Relaxed surfaces of GeFe3 (Fm-3m)

Miller indices refer to the conventional cell with roughly a = 5.8 Å. A slab's termination, or an adsorbate's site, needn't be the most stable one. Unless it was free, the lattice is the bulk crystal's, which may come from another functional.

A (110) slab (15 Fe and 5 Ge atoms, net moment 33.6 μB), relaxed in RPBE:
20
Lattice="4.0937 0 0 0 5.7894 0 0 0 22.3274" pbc="T T F"
Ge 0 0 6.871
Fe 2.047 1.417 7.117
Fe 0 2.895 7.082
Fe 2.047 4.373 7.117
Fe 0 1.432 9.062
Ge 2.047 2.895 9.14
Fe 0 4.358 9.062
Fe 2.047 0 9.159
Ge 0 0 11.164
Fe 2.047 1.455 11.164
Fe 0 2.895 11.164
Fe 2.047 4.334 11.164
Fe 2.047 0 13.169
Ge 2.047 2.895 13.187
Fe 0 1.432 13.265
Fe 0 4.358 13.265
Fe 2.047 1.417 15.211
Fe 0 2.895 15.246
Fe 2.047 4.373 15.211
Ge 0 0 15.457

A (110) slab with N added as an adsorbate (30 Fe, 10 Ge and 1 N atoms, net moment 65.3 μB), relaxed in RPBE with the first 24 atoms held:
41
Lattice="4.0937 5.7894 0 -4.0937 5.7894 0 0 0 22.3274" pbc="T T F"
Ge 0 0 5.621
Ge 0 5.789 5.621
Fe 0 2.895 5.832
Fe 0 8.684 5.832
Fe -2.047 4.373 5.867
Fe 2.047 4.373 5.867
Fe -2.047 7.206 5.867
Fe 2.047 7.206 5.867
Fe 0 1.432 7.812
Fe 0 4.358 7.812
Fe 0 7.221 7.812
Fe 0 10.147 7.812
Ge -2.047 2.895 7.89
Ge 2.047 2.895 7.89
Fe -2.047 5.789 7.909
Fe 2.047 5.789 7.909
Ge 0 0 9.914
Fe 0 2.895 9.914
Fe -2.047 4.334 9.914
Fe 2.047 4.334 9.914
Ge 0 5.789 9.914
Fe -2.047 7.245 9.914
Fe 2.047 7.245 9.914
Fe 0 8.684 9.914
Ge -2.046 2.895 11.909
Fe -2.044 5.746 11.936
Fe 2.049 5.833 11.936
Ge -2.045 8.684 11.906
Fe 0.028 1.459 12.034
Fe 0.027 4.331 12.034
Fe -0.024 7.247 12.034
Fe -0.024 10.121 12.034
Fe -2.039 4.259 13.983
Fe 2.055 4.534 14.021
Fe -2.038 7.043 14.022
Fe 2.055 7.32 13.983
Fe 0.109 2.894 14.075
Fe -0.089 8.683 14.072
Ge -4.086 5.789 14.165
Ge 0.009 5.788 14.165
N -2.038 8.684 14.729

A (110) slab with O added as an adsorbate (30 Fe, 10 Ge and 1 O atoms, net moment 67.1 μB), relaxed in RPBE with the first 24 atoms held:
41
Lattice="4.0937 5.7894 0 -4.0937 5.7894 0 0 0 22.3274" pbc="T T F"
Ge 0 0 5.621
Ge 0 5.789 5.621
Fe 0 2.895 5.832
Fe 0 8.684 5.832
Fe -2.047 4.373 5.867
Fe 2.047 4.373 5.867
Fe -2.047 7.206 5.867
Fe 2.047 7.206 5.867
Fe 0 1.432 7.812
Fe 0 4.358 7.812
Fe 0 7.221 7.812
Fe 0 10.147 7.812
Ge -2.047 2.895 7.89
Ge 2.047 2.895 7.89
Fe -2.047 5.789 7.909
Fe 2.047 5.789 7.909
Ge 0 0 9.914
Fe 0 2.895 9.914
Fe -2.047 4.334 9.914
Fe 2.047 4.334 9.914
Ge 0 5.789 9.914
Fe -2.047 7.245 9.914
Fe 2.047 7.245 9.914
Fe 0 8.684 9.914
Ge 2.039 2.895 11.925
Fe -2.054 5.772 11.933
Fe 2.04 5.806 11.933
Ge 2.042 8.684 11.918
Fe 0.001 1.452 12.02
Fe 0.001 4.337 12.02
Fe -0.015 7.242 12.02
Fe -0.015 10.126 12.02
Fe -2.07 4.307 13.961
Fe 2.026 4.486 14.02
Fe -2.068 7.093 14.02
Fe 2.023 7.271 13.961
Fe 0.032 2.895 14.054
Fe -0.077 8.684 14.053
Ge -0.024 5.788 14.158
Ge 4.069 5.791 14.158
O 2.019 2.895 15.046

A (110) slab (30 Fe and 10 Ge atoms, net moment 67.1 μB), relaxed in RPBE with the first 24 atoms held:
40
Lattice="4.0937 5.7894 0 -4.0937 5.7894 0 0 0 22.3274" pbc="T T F"
Ge 0 0 5.621
Ge 0 5.789 5.621
Fe 0 2.895 5.832
Fe 0 8.684 5.832
Fe -2.047 4.373 5.867
Fe 2.047 4.373 5.867
Fe -2.047 7.206 5.867
Fe 2.047 7.206 5.867
Fe 0 1.432 7.812
Fe 0 4.358 7.812
Fe 0 7.221 7.812
Fe 0 10.147 7.812
Ge -2.047 2.895 7.89
Ge 2.047 2.895 7.89
Fe -2.047 5.789 7.909
Fe 2.047 5.789 7.909
Ge 0 0 9.914
Fe 0 2.895 9.914
Fe -2.047 4.334 9.914
Fe 2.047 4.334 9.914
Ge 0 5.789 9.914
Fe -2.047 7.245 9.914
Fe 2.047 7.245 9.914
Fe 0 8.684 9.914
Ge 2.031 2.895 11.946
Fe -2.062 5.787 11.921
Fe 2.032 5.792 11.921
Ge 2.032 8.684 11.93
Fe -0.015 1.433 12.015
Fe -0.015 4.356 12.015
Fe -0.017 7.223 12.015
Fe -0.017 10.145 12.015
Fe -0.032 2.895 13.994
Fe -2.094 4.358 13.961
Fe 2 4.388 13.966
Fe -2.094 7.191 13.966
Fe 1.999 7.221 13.961
Fe -0.059 8.684 13.995
Ge -0.049 5.789 14.204
Ge 4.045 5.79 14.204
